Relaxed surfaces of Dy2Sn2O7 (Fd-3m)

Miller indices refer to the conventional cell with roughly a = 10.4 Å. A slab's termination, or an adsorbate's site, needn't be the most stable one. Unless it was free, the lattice is the bulk crystal's, which may come from another functional.

A (110) slab (12 Dy, 42 O and 12 Sn atoms), relaxed in r2SCAN:
66
Lattice="7.343 0 0 0 10.3845 0 0 0 26.8964" pbc="T T F"
O 3.789 9.12 7.791
O 7.226 9.12 7.791
Sn 5.507 8.014 8.034
Dy 1.836 7.772 8.071
O 4.021 6.555 8.206
O 6.994 6.555 8.206
O 1.836 5.759 9.32
O 1.836 1.381 9.721
O 5.507 4.341 9.742
Sn 3.755 5.312 9.769
Sn 7.26 5.312 9.769
O 1.836 8.877 9.848
Dy 0.005 10.362 9.799
Dy 3.666 10.362 9.799
O 5.507 1.139 9.875
O 5.507 8.696 9.89
O 0.3 3.904 11.194
O 3.371 3.904 11.194
Sn 1.836 2.549 11.441
O 3.869 6.539 11.353
O 7.146 6.539 11.353
Dy 5.507 2.565 11.493
Sn 5.507 7.808 11.677
Dy 1.836 7.92 11.775
O 0.248 1.366 11.896
O 3.423 1.366 11.896
O 3.933 9.108 11.944
O 7.082 9.108 11.944
Sn 3.692 0.096 13.448
Sn 7.322 0.096 13.448
O 5.507 0.959 13.448
O 1.836 3.493 13.448
O 5.507 3.887 13.448
Dy 0.051 5.073 13.448
Dy 3.62 5.073 13.448
O 1.836 6.453 13.448
O 5.507 6.828 13.448
O 1.836 9.547 13.448
O 0.248 1.366 15.001
O 3.423 1.366 15.001
O 3.933 9.108 14.952
O 7.082 9.108 14.952
Dy 1.836 7.92 15.121
Sn 5.507 7.808 15.219
Dy 5.507 2.565 15.403
Sn 1.836 2.549 15.456
O 3.869 6.539 15.543
O 7.146 6.539 15.543
O 0.3 3.904 15.702
O 3.371 3.904 15.702
O 5.507 1.139 17.022
O 5.507 8.696 17.007
O 1.836 8.877 17.049
Sn 3.755 5.312 17.127
Sn 7.26 5.312 17.127
Dy 0.005 10.362 17.097
Dy 3.666 10.362 17.097
O 1.836 1.381 17.175
O 5.507 4.341 17.154
O 1.836 5.759 17.576
O 4.021 6.555 18.69
O 6.994 6.555 18.69
Dy 1.836 7.772 18.825
Sn 5.507 8.014 18.862
O 3.789 9.12 19.106
O 7.226 9.12 19.106

A (331) slab (20 Dy, 70 O and 20 Sn atoms), relaxed in r2SCAN with the first 44 atoms held:
110
Lattice="7.343 0 0 3.6715 16.0037 0 0 0 27.164" pbc="T T F"
O 1.836 6.787 11.331
Sn 3.671 5.896 11.541
Sn 7.343 5.896 11.541
Dy 5.507 13.898 11.541
Sn 9.179 13.898 11.541
O 5.507 5.006 11.751
O 3.401 12.697 12.103
O 7.614 12.697 12.103
O 1.836 2.479 12.347
O 5.507 2.106 12.435
Dy 3.671 0.842 12.733
Dy 7.343 0.842 12.733
Sn 5.507 8.844 12.733
Dy 9.179 8.844 12.733
O 3.942 10.17 12.699
O 7.072 10.17 12.699
O 3.942 7.519 12.767
O 7.072 7.519 12.767
O 5.507 15.583 13.03
O 9.179 15.21 13.118
O 3.401 4.992 13.362
O 7.614 4.992 13.362
O 5.507 12.683 13.714
Sn 1.836 3.79 13.924
Dy 5.507 3.79 13.924
Sn 3.671 11.792 13.924
Sn 7.343 11.792 13.924
O 9.179 10.902 14.134
O 3.401 2.589 14.485
O 7.614 2.589 14.485
O 5.507 8.375 14.729
O 1.836 8.002 14.817
O 3.942 0.062 15.081
O 7.072 0.062 15.081
Dy 3.671 6.738 15.115
Dy 7.343 6.738 15.115
O 3.401 13.415 15.149
O 7.614 13.415 15.149
Dy 5.507 14.74 15.115
Sn 9.179 14.74 15.115
O 5.507 5.475 15.413
O 1.836 5.102 15.501
O 3.942 10.888 15.745
O 7.072 10.888 15.745
O 1.836 6.269 7.784
O 7.701 14.503 7.82
O 10.657 14.503 7.82
O 3.557 11.94 7.953
O 7.458 11.94 7.953
Sn 9.179 13.013 8.007
Dy 5.507 13.134 8.024
O 1.836 3.457 8.343
O 5.507 4.08 8.318
Dy 3.501 4.944 8.297
Dy 7.514 4.944 8.297
O 3.803 9.125 8.664
O 7.212 9.125 8.664
O 5.507 0.934 8.906
Dy 9.179 8.037 9.123
O 5.507 15.289 9.076
Sn 7.441 15.949 9.149
Sn 10.917 15.949 9.149
Sn 5.507 8.192 9.198
O 4.089 6.692 9.642
O 6.925 6.692 9.642
O 5.507 12.322 9.988
O 9.179 12.59 9.964
Dy 3.656 10.936 10.209
Dy 7.359 10.936 10.209
O 3.421 1.599 10.271
O 7.594 1.599 10.271
Sn 1.836 2.861 10.325
Dy 5.507 2.944 10.286
O 3.372 4.22 10.4
O 7.642 4.22 10.4
O 9.179 9.727 10.644
O 5.507 9.428 10.744
O 7.585 15.075 10.939
O 10.773 15.075 10.939
O 5.507 2.597 16.092
Dy 9.179 9.822 16.349
Sn 3.678 1.661 16.397
Sn 7.337 1.661 16.397
Sn 5.507 9.783 16.459
O 1.836 0.791 16.567
O 3.899 8.541 16.968
O 7.116 8.541 16.968
O 9.179 14.182 17.041
O 5.507 13.968 17.119
Dy 5.507 4.484 17.337
O 3.649 5.901 17.283
O 7.365 5.901 17.283
O 3.373 3.374 17.501
O 7.642 3.374 17.501
Sn 1.836 4.684 17.507
Dy 3.677 12.621 17.506
Dy 7.337 12.621 17.506
O 9.179 11.464 17.684
O 5.507 11.22 17.916
O 4.025 0.637 18.112
O 6.99 0.637 18.112
Sn 3.527 7.392 18.589
Sn 7.487 7.392 18.589
Dy 5.507 15.487 18.56
O 9.179 8.546 18.712
Sn 9.179 15.304 18.658
O 1.836 5.995 19.146
O 5.507 7.056 19.194
O 3.561 14.273 19.171
O 7.453 14.273 19.171

A (221) slab (24 Dy, 84 O and 24 Sn atoms), relaxed in r2SCAN with the first 57 atoms held:
132
Lattice="7.343 0 0 0 22.029 0 0 0 27.3276" pbc="T T F"
O 0.271 12.941 11.515
O 3.401 12.941 11.515
Sn 0 6.119 11.692
Sn 3.671 6.119 11.692
Dy 0 17.134 11.692
Dy 3.671 17.134 11.692
O 3.942 21.327 11.869
O 7.072 21.327 11.869
O 5.507 5.257 11.997
O 5.507 15.91 12.125
O 1.836 15.548 12.252
O 3.942 10.493 12.38
O 7.072 10.493 12.38
Dy 1.836 9.179 12.557
Sn 5.507 9.179 12.557
Dy 1.836 20.193 12.557
Sn 5.507 20.193 12.557
O 3.942 7.865 12.735
O 7.072 7.865 12.735
O 1.836 2.809 12.862
O 5.507 2.448 12.99
O 5.507 13.101 13.118
O 3.942 19.06 13.246
O 7.072 19.06 13.246
Dy 0 1.224 13.423
Dy 3.671 1.224 13.423
Sn 0 12.238 13.423
Sn 3.671 12.238 13.423
O 0.271 5.417 13.6
O 3.401 5.417 13.6
O 1.836 11.376 13.728
O 1.836 0 13.855
O 5.507 21.668 13.983
O 0.271 16.612 14.111
O 3.401 16.612 14.111
Sn 1.836 4.283 14.288
Dy 5.507 4.283 14.288
Sn 1.836 15.298 14.288
Dy 5.507 15.298 14.288
O 0.271 13.984 14.465
O 3.401 13.984 14.465
O 5.507 8.928 14.593
O 1.836 8.567 14.721
O 1.836 19.22 14.849
O 0.271 3.15 14.976
O 3.401 3.15 14.976
Dy 0 7.343 15.153
Dy 3.671 7.343 15.153
Sn 0 18.357 15.153
Sn 3.671 18.357 15.153
O 3.942 11.536 15.331
O 7.072 11.536 15.331
O 5.507 17.495 15.458
O 5.507 6.119 15.586
O 1.836 5.758 15.714
O 3.942 0.702 15.842
O 7.072 0.702 15.842
O 5.507 6.438 7.688
O 1.836 6.216 7.951
Dy 3.709 5.167 8.406
Dy 7.306 5.167 8.406
O 3.778 9.201 8.505
O 7.237 9.201 8.505
O 1.836 3.442 8.686
O 5.507 3.831 8.771
Sn 5.507 8.113 8.895
Dy 1.836 8.114 9.042
O 5.507 0.008 9.197
O 1.836 12.433 9.434
O 5.507 12.198 9.664
O 1.836 21.344 9.809
O 4.004 6.847 9.85
O 7.01 6.847 9.85
Dy 3.682 11.045 9.979
Dy 7.333 11.045 9.979
Sn 3.7 22.026 10.009
Sn 7.314 22.026 10.009
O 0.143 15.298 10.237
O 3.529 15.298 10.237
O 5.507 9.371 10.546
O 1.836 9.785 10.533
Sn 1.836 3.08 10.621
Sn 1.836 14.136 10.649
O 0.261 4.354 10.744
O 3.41 4.354 10.744
Dy 5.507 3.293 10.772
Dy 5.507 14.057 10.81
O 0.184 1.747 10.932
O 3.487 1.747 10.932
O 5.507 18.681 11.161
O 1.836 18.403 11.443
O 1.836 6.934 11.5
Dy 1.836 10.556 15.777
Dy 1.836 21.258 15.912
Sn 5.507 21.364 15.913
Sn 5.507 10.436 15.976
O 3.928 20.193 16.168
O 7.087 20.193 16.168
O 1.836 14.856 16.364
O 5.507 14.671 16.497
O 3.925 9.208 16.733
O 7.089 9.208 16.733
Sn 0.074 2.44 16.831
Sn 3.597 2.44 16.831
O 5.507 3.185 16.81
O 0.349 17.598 17.008
O 3.323 17.598 17.008
Dy 0.015 13.541 17.113
Dy 3.656 13.541 17.113
O 1.836 1.535 17.277
O 5.507 11.861 17.437
O 1.836 12.073 17.399
Dy 5.507 16.494 17.588
Sn 1.836 5.418 17.682
Dy 5.507 5.5 17.732
Sn 1.836 16.36 17.691
O 0.271 6.705 17.789
O 3.4 6.705 17.789
O 0.286 4.131 17.954
O 3.386 4.131 17.954
O 0.118 15.443 18.38
O 3.553 15.443 18.38
Sn 3.768 8.563 18.611
Sn 7.247 8.563 18.611
O 5.507 7.525 18.942
O 1.836 9.071 18.889
Dy 1.836 11.454 19.425
Sn 5.507 11.627 19.421
O 3.77 12.675 19.399
O 7.244 12.675 19.399
O 4.063 10.142 19.75
O 6.951 10.142 19.75

A (111) slab (16 Dy, 56 O and 16 Sn atoms), relaxed in r2SCAN with the first 38 atoms held:
88
Lattice="7.343 0 0 0 12.7184 0 0 0 27.331" pbc="T T F"
Sn 0 0 11.638
Sn 3.671 0 11.638
Sn 1.836 3.18 11.638
Dy 5.507 3.18 11.638
Sn 0 6.359 11.638
Sn 3.671 6.359 11.638
Dy 1.836 9.539 11.638
Sn 5.507 9.539 11.638
O 0.271 1.963 12.167
O 3.401 1.963 12.167
O 5.507 5.612 12.167
O 3.942 8.322 12.167
O 7.072 8.322 12.167
O 1.836 11.971 12.167
O 1.836 3.493 13.666
O 0.271 6.203 13.666
O 3.401 6.203 13.666
O 5.507 9.852 13.666
O 3.942 12.562 13.666
O 7.072 12.562 13.666
O 5.507 3.18 13.887
O 1.836 9.539 13.887
Dy 0 2.12 14.636
Dy 3.671 2.12 14.636
Sn 1.836 5.299 14.636
Dy 5.507 5.299 14.636
Dy 0 8.479 14.636
Dy 3.671 8.479 14.636
Dy 1.836 11.659 14.636
Sn 5.507 11.659 14.636
O 1.836 1.06 15.386
O 5.507 7.419 15.386
O 5.507 0.747 15.607
O 0.271 4.396 15.607
O 3.401 4.396 15.607
O 1.836 7.106 15.607
O 3.942 10.755 15.607
O 7.072 10.755 15.607
O 3.477 2.006 7.71
O 1.807 11.809 7.728
O 3.551 8.527 7.754
O 1.845 5.274 7.981
O 5.419 11.7 8.026
Sn 5.364 7.533 8.267
Sn 1.953 0.933 8.51
Dy 3.613 10.523 8.647
Dy 3.463 4.067 8.748
Dy 5.271 0.978 8.796
Dy 2.033 7.345 8.803
Dy 7.295 10.841 8.791
Dy 0.069 4.483 8.923
O 5.571 3.253 9.248
O 1.639 9.497 9.433
O 0.207 0.369 9.465
O 1.652 2.808 9.481
O 4.029 6.424 9.514
O 5.615 9.194 9.505
O 7.088 6.52 9.59
O 3.365 0.199 9.672
O 3.362 4.36 11.005
O 3.945 10.744 11.024
O 7.019 10.836 11.04
O 5.501 0.763 11.066
O 0.286 4.39 11.121
O 1.868 7.064 11.083
O 5.508 5.145 16.931
O 0.137 8.551 16.931
O 3.535 8.551 16.929
O 1.835 11.468 16.92
O 3.887 2.24 17.01
O 7.127 2.241 17.011
Dy 1.837 1.047 17.579
Sn 3.721 4.24 17.647
Sn 7.294 4.24 17.647
Dy 5.507 7.427 17.563
Sn 0.095 10.52 17.648
Sn 3.576 10.519 17.649
Sn 5.507 1.019 17.697
Sn 1.836 7.532 17.658
O 1.836 3.505 18.137
O 3.902 12.497 18.143
O 7.111 12.497 18.143
O 0.281 6.225 18.166
O 3.391 6.226 18.165
O 5.507 9.829 18.156
O 1.837 9.509 18.639
O 5.505 3.612 18.869
O 5.503 2.246 19.363

A (221) slab (24 Dy, 84 O and 24 Sn atoms), relaxed in r2SCAN with the first 48 atoms held:
132
Lattice="7.343 0 0 0 22.029 0 0 0 25.5968" pbc="T T F"
O 1.836 0 10.876
O 5.507 21.668 11.004
O 0.271 16.612 11.132
O 3.401 16.612 11.132
Sn 1.836 4.283 11.309
Dy 5.507 4.283 11.309
Sn 1.836 15.298 11.309
Dy 5.507 15.298 11.309
O 0.271 13.984 11.486
O 3.401 13.984 11.486
O 5.507 8.928 11.614
O 1.836 8.567 11.741
O 1.836 19.22 11.869
O 0.271 3.15 11.997
O 3.401 3.15 11.997
Dy 0 7.343 12.174
Dy 3.671 7.343 12.174
Sn 0 18.357 12.174
Sn 3.671 18.357 12.174
O 3.942 11.536 12.351
O 7.072 11.536 12.351
O 5.507 17.495 12.479
O 5.507 6.119 12.607
O 1.836 5.758 12.735
O 3.942 0.702 12.862
O 7.072 0.702 12.862
Dy 1.836 10.403 13.039
Sn 5.507 10.403 13.039
Dy 1.836 21.417 13.039
Sn 5.507 21.417 13.039
O 3.942 20.103 13.217
O 7.072 20.103 13.217
O 1.836 15.047 13.344
O 5.507 14.686 13.472
O 5.507 3.31 13.6
O 3.942 9.269 13.728
O 7.072 9.269 13.728
Sn 0 2.448 13.905
Sn 3.671 2.448 13.905
Dy 0 13.462 13.905
Dy 3.671 13.462 13.905
O 0.271 17.655 14.082
O 3.401 17.655 14.082
O 1.836 1.585 14.21
O 1.836 12.238 14.338
O 5.507 11.877 14.465
O 0.271 6.821 14.593
O 3.401 6.821 14.593
O 0.38 4.545 7.513
O 3.291 4.545 7.513
Sn 1.836 14.179 7.707
O 0.106 1.997 7.863
O 3.566 1.997 7.863
Sn 1.836 3.023 7.871
Dy 5.507 3.116 7.889
Dy 5.507 13.806 8.193
O 5.507 18.508 8.178
O 1.836 7.123 8.403
O 1.836 18.332 8.416
O 0.246 13.15 8.55
O 3.426 13.15 8.55
O 5.507 5.41 8.736
Sn 0.092 6.079 8.696
Sn 3.58 6.079 8.696
Dy 3.708 17.419 8.926
Dy 7.306 17.419 8.926
O 5.507 15.712 9.007
O 3.784 21.298 8.968
O 7.231 21.298 8.968
O 1.836 15.553 9.191
O 3.955 10.49 9.414
O 7.059 10.49 9.414
Sn 5.507 20.299 9.391
O 3.978 7.941 9.463
O 7.037 7.941 9.463
Dy 1.836 9.147 9.596
Dy 1.836 20.277 9.569
Sn 5.507 9.243 9.659
O 5.507 2.531 9.939
O 1.836 2.854 9.858
O 5.507 13.03 10.196
O 4.039 19.045 10.31
O 6.976 19.045 10.31
Dy 3.701 1.106 10.368
Dy 7.313 1.106 10.368
Sn 0.044 12.234 10.436
Sn 3.628 12.234 10.436
O 0.258 5.498 10.589
O 3.413 5.498 10.589
O 1.836 11.345 10.677
Dy 5.507 16.787 14.66
O 0.248 4.212 14.876
O 3.423 4.212 14.876
Dy 5.507 5.441 14.897
Sn 1.836 5.479 14.948
Sn 1.836 16.697 14.924
O 1.836 20.769 15.091
O 5.507 21.189 15.075
O 1.836 9.555 15.179
O 0.177 15.399 15.516
O 3.495 15.399 15.516
Sn 0.018 8.504 15.667
Sn 3.654 8.504 15.667
Dy 3.708 19.724 15.69
Dy 7.307 19.724 15.69
O 4.002 1.711 15.768
O 7.013 1.711 15.768
O 5.507 7.825 15.953
O 5.507 18.397 15.968
O 1.836 18.106 16.31
Dy 1.836 11.343 16.389
Sn 5.507 11.526 16.431
Dy 1.836 0.543 16.518
O 3.889 12.863 16.507
O 7.126 12.863 16.507
O 3.927 10.327 16.642
O 7.087 10.327 16.642
Sn 5.507 0.503 16.718
O 5.507 4.709 16.851
O 1.836 4.984 16.889
O 3.783 21.406 17.112
O 7.231 21.406 17.112
Dy 3.681 3.45 17.173
Dy 7.334 3.45 17.173
O 1.137 7.933 17.329
O 2.535 7.933 17.329
Sn 3.675 14.685 17.356
Sn 7.339 14.685 17.356
O 1.836 2.334 17.695
O 5.507 2.133 17.947
O 1.836 14.439 18.095
O 5.507 15.007 18.06

A (221) slab (24 Dy, 84 O and 24 Sn atoms), relaxed in r2SCAN with the first 48 atoms held:
132
Lattice="7.343 0 0 0 22.029 0 0 0 25.5968" pbc="T T F"
O 1.836 0 10.876
O 5.507 21.668 11.004
O 0.271 16.612 11.132
O 3.401 16.612 11.132
Sn 1.836 4.283 11.309
Dy 5.507 4.283 11.309
Sn 1.836 15.298 11.309
Dy 5.507 15.298 11.309
O 0.271 13.984 11.486
O 3.401 13.984 11.486
O 5.507 8.928 11.614
O 1.836 8.567 11.741
O 1.836 19.22 11.869
O 0.271 3.15 11.997
O 3.401 3.15 11.997
Dy 0 7.343 12.174
Dy 3.671 7.343 12.174
Sn 0 18.357 12.174
Sn 3.671 18.357 12.174
O 3.942 11.536 12.351
O 7.072 11.536 12.351
O 5.507 17.495 12.479
O 5.507 6.119 12.607
O 1.836 5.758 12.735
O 3.942 0.702 12.862
O 7.072 0.702 12.862
Dy 1.836 10.403 13.039
Sn 5.507 10.403 13.039
Dy 1.836 21.417 13.039
Sn 5.507 21.417 13.039
O 3.942 20.103 13.217
O 7.072 20.103 13.217
O 1.836 15.047 13.344
O 5.507 14.686 13.472
O 5.507 3.31 13.6
O 3.942 9.269 13.728
O 7.072 9.269 13.728
Sn 0 2.448 13.905
Sn 3.671 2.448 13.905
Dy 0 13.462 13.905
Dy 3.671 13.462 13.905
O 0.271 17.655 14.082
O 3.401 17.655 14.082
O 1.836 1.585 14.21
O 1.836 12.238 14.338
O 5.507 11.877 14.465
O 0.271 6.821 14.593
O 3.401 6.821 14.593
O 0.38 4.548 7.514
O 3.291 4.548 7.514
Sn 1.836 14.178 7.708
O 0.106 1.999 7.862
O 3.565 1.999 7.862
Sn 1.836 3.026 7.871
Dy 5.507 3.119 7.89
Dy 5.507 13.805 8.193
O 5.507 18.508 8.179
O 1.836 7.125 8.404
O 1.836 18.332 8.417
O 0.246 13.149 8.55
O 3.426 13.149 8.55
O 5.507 5.41 8.736
Sn 0.092 6.081 8.697
Sn 3.58 6.081 8.697
Dy 3.707 17.417 8.928
Dy 7.307 17.417 8.928
O 5.507 15.712 9.005
O 3.784 21.299 8.967
O 7.23 21.299 8.967
O 1.836 15.555 9.19
O 3.954 10.489 9.415
O 7.061 10.489 9.415
Sn 5.507 20.297 9.391
O 3.979 7.939 9.468
O 7.035 7.939 9.468
Dy 1.836 9.152 9.597
Dy 1.836 20.274 9.571
Sn 5.507 9.245 9.659
O 5.507 2.532 9.938
O 1.836 2.856 9.858
O 5.507 13.028 10.195
O 4.037 19.047 10.31
O 6.978 19.047 10.31
Dy 3.702 1.103 10.363
Dy 7.313 1.103 10.363
Sn 0.044 12.235 10.438
Sn 3.627 12.235 10.438
O 0.258 5.497 10.591
O 3.413 5.497 10.591
O 1.836 11.343 10.677
Dy 5.507 16.775 14.67
O 0.249 4.211 14.881
O 3.422 4.211 14.881
Sn 1.836 5.482 14.937
Dy 5.507 5.454 14.897
Sn 1.836 16.692 14.934
O 1.836 20.784 15.091
O 5.507 21.194 15.074
O 1.836 9.563 15.201
O 0.19 15.408 15.531
O 3.481 15.408 15.531
Sn 0.02 8.517 15.664
Sn 3.652 8.517 15.664
Dy 3.699 19.707 15.682
Dy 7.316 19.707 15.682
O 4.003 1.714 15.772
O 7.011 1.714 15.772
O 5.507 7.825 15.943
O 5.507 18.405 15.959
O 1.836 18.144 16.288
Dy 1.836 11.403 16.399
Sn 5.507 11.523 16.423
O 3.908 12.858 16.43
O 7.107 12.858 16.43
Dy 1.836 0.539 16.514
Sn 5.507 0.494 16.709
O 3.924 10.321 16.66
O 7.091 10.321 16.66
O 5.507 4.711 16.854
O 1.836 4.985 16.886
O 3.781 21.409 17.109
O 7.234 21.409 17.109
Dy 3.683 3.453 17.17
Dy 7.332 3.453 17.17
O 1.144 7.881 17.322
O 2.528 7.881 17.322
Sn 0.001 14.643 17.367
Sn 3.67 14.643 17.367
O 1.836 2.343 17.693
O 5.507 2.131 17.941
O 1.836 14.137 18.004
O 5.507 14.958 18.059

A (111) slab (8 Dy, 28 O and 8 Sn atoms), relaxed in r2SCAN with the first 19 atoms held:
44
Lattice="7.343 0 0 -3.6715 6.3592 0 0 0 25.8322" pbc="T T F"
O 1.836 0.747 11.11
O -0.271 4.396 11.11
O 3.942 4.396 11.11
Sn 0 0 11.638
Sn 3.671 0 11.638
Sn -1.836 3.18 11.638
Dy 1.836 3.18 11.638
O -0.271 1.963 12.167
O 3.942 1.963 12.167
O 1.836 5.612 12.167
O -1.836 3.493 13.666
O -3.401 6.203 13.666
O -0.271 6.203 13.666
O 1.836 3.18 13.887
Dy 0 2.12 14.636
Dy 3.671 2.12 14.636
Sn -1.836 5.299 14.636
Dy 1.836 5.299 14.636
O 5.507 1.06 15.386
O -0.123 2.049 7.771
O 3.794 2.049 7.771
O 1.836 5.441 7.771
O -1.836 5.299 8.101
Sn 5.507 1.06 8.469
Dy 1.836 1.054 8.659
Dy -0.005 4.242 8.659
Dy 3.676 4.242 8.659
O 1.836 3.18 9.526
O 4.001 0.19 9.656
O 7.013 0.19 9.656
O 5.507 2.799 9.656
O 1.836 0.747 15.662
O -0.271 4.396 15.662
O 3.943 4.396 15.662
O 0.25 2.264 17.269
O 3.421 2.264 17.269
O 1.836 5.01 17.269
Dy 5.507 1.06 17.606
Sn 1.836 1.006 17.651
Sn -0.047 4.267 17.651
Sn 3.718 4.267 17.651
O -1.836 3.486 18.259
O -3.406 6.206 18.259
O -0.265 6.206 18.259

A (531) slab (24 Dy, 84 O and 24 Sn atoms), relaxed in r2SCAN with the first 48 atoms held:
132
Lattice="12.7184 0 0 -2.1197 12.5405 0 0 0 25.7925" pbc="T T F"
O 7.576 3.748 10.922
O -0.903 7.213 11.101
O 0.313 9.568 11.181
O 6.359 1.075 11.425
O 5.456 7.689 11.36
O 0.313 0.969 11.619
Dy 5.299 3.046 11.645
Dy 11.659 3.046 11.645
Sn 4.239 9.316 11.645
Dy 10.599 9.316 11.645
O 10.286 5.122 11.67
O 4.239 5.016 11.864
O 3.023 10.943 11.929
O 8.166 9.063 12.108
O 9.382 11.419 12.188
O 3.023 2.343 12.368
O 7.576 6.496 12.418
Dy 2.12 4.658 12.522
Sn 8.479 4.658 12.522
Sn 1.06 10.928 12.522
Sn 7.419 10.928 12.522
O 9.382 2.819 12.627
O 1.216 6.972 12.677
O 8.792 0.253 12.936
O 5.456 10.438 12.857
O -0.903 10.914 13.116
O 0 4.3 13.18
Sn 0 0 13.4
Dy 6.359 0 13.4
O 6.672 4.194 13.375
Dy -1.06 6.27 13.4
Dy 5.299 6.27 13.4
O 3.927 8.347 13.425
O 10.599 8.241 13.619
O 11.502 1.627 13.684
O 5.143 2.103 13.943
O 1.807 12.288 13.864
O 9.382 5.568 14.123
O 1.216 9.721 14.173
Sn 3.18 1.612 14.277
Sn 9.539 1.612 14.277
Sn 2.12 7.883 14.277
Dy 8.479 7.883 14.277
O 3.023 6.044 14.382
O 7.576 10.197 14.432
O 1.216 1.122 14.612
O 2.433 3.477 14.691
O 7.576 1.598 14.871
O -0.037 3.435 7.541
O 5.139 1.236 7.606
O 4.085 7.324 7.994
Sn 4.234 2.789 8.197
O 2.913 4.213 8.165
O 10.824 7.439 8.191
O 8.369 11.218 8.206
Dy 10.621 3.241 8.281
Dy 9.345 9.079 8.416
O 2.127 11.069 8.449
O 8.377 2.718 8.546
Dy 3.022 9.058 8.457
O 9.374 5.099 8.643
O 0.911 8.582 8.842
Sn 1.026 4.32 8.928
O 7.596 0.089 8.96
O 5.493 4.058 9.097
Sn 7.506 4.437 9.071
Sn 6.532 10.93 9.067
O 1.153 0.325 9.183
O 7.259 9.037 9.215
Dy 0.136 10.809 9.27
O 6.754 6.24 9.486
Dy 3.32 12.5 9.546
O 10.619 10.287 9.643
O 11.805 4.573 9.685
Dy 4.369 6.154 9.703
O 4.665 10.198 9.717
Sn 10.613 6.229 9.817
Dy 9.643 12.33 9.928
O 10.71 1.845 9.958
O 3.948 1.943 9.983
O 1.772 5.821 10.091
O 9.333 7.76 10.274
O 2.999 8.159 10.528
Dy 8.469 1.439 10.624
O 1.195 3.239 10.623
Sn 2.083 1.394 10.705
Sn 1.015 7.664 10.671
O 7.339 11.782 10.668
Sn 7.369 7.698 10.774
O 0.896 12.157 10.934
O 6.374 7.464 14.977
Sn 6.41 3.229 15.142
O 0.307 7.51 15.122
O 10.152 11.564 15.141
Dy 0.046 3.341 15.225
Dy -1.068 9.495 15.21
Dy 5.401 9.53 15.306
O 4.206 11.465 15.327
O 5.115 4.792 15.416
O 10.327 3.032 15.522
O 11.537 5.408 15.745
Dy 1.979 11.137 15.905
O 9.641 0.52 16.015
O 2.99 8.914 15.956
Sn 3.185 4.677 16.141
O 3.245 0.801 16.2
O 7.596 4.472 16.174
Sn 9.58 4.865 16.165
O 9.365 9.3 16.214
Sn 8.38 11.137 16.202
O -0.061 10.844 16.549
O 1.231 4.923 16.583
Dy 0.808 0.109 16.662
Dy 7.356 0.133 16.711
O 8.665 6.717 16.696
Dy 6.297 6.253 16.755
O 6.474 10.807 16.842
O 6.204 2.195 16.92
Sn 0.139 6.559 16.868
O -0.031 2.119 17.01
O -1.26 7.904 17.264
O 4.058 5.962 17.429
O 5.254 8.307 17.437
Dy 10.702 1.919 17.498
Sn 4.452 1.605 17.551
Sn 3.367 7.794 17.568
O 3.487 3.267 17.656
O 9.402 12.176 17.653
O 3.128 12.353 17.81
O 10.017 3.959 17.918
Sn 9.56 8.134 17.881
O 1.513 7.488 18.082
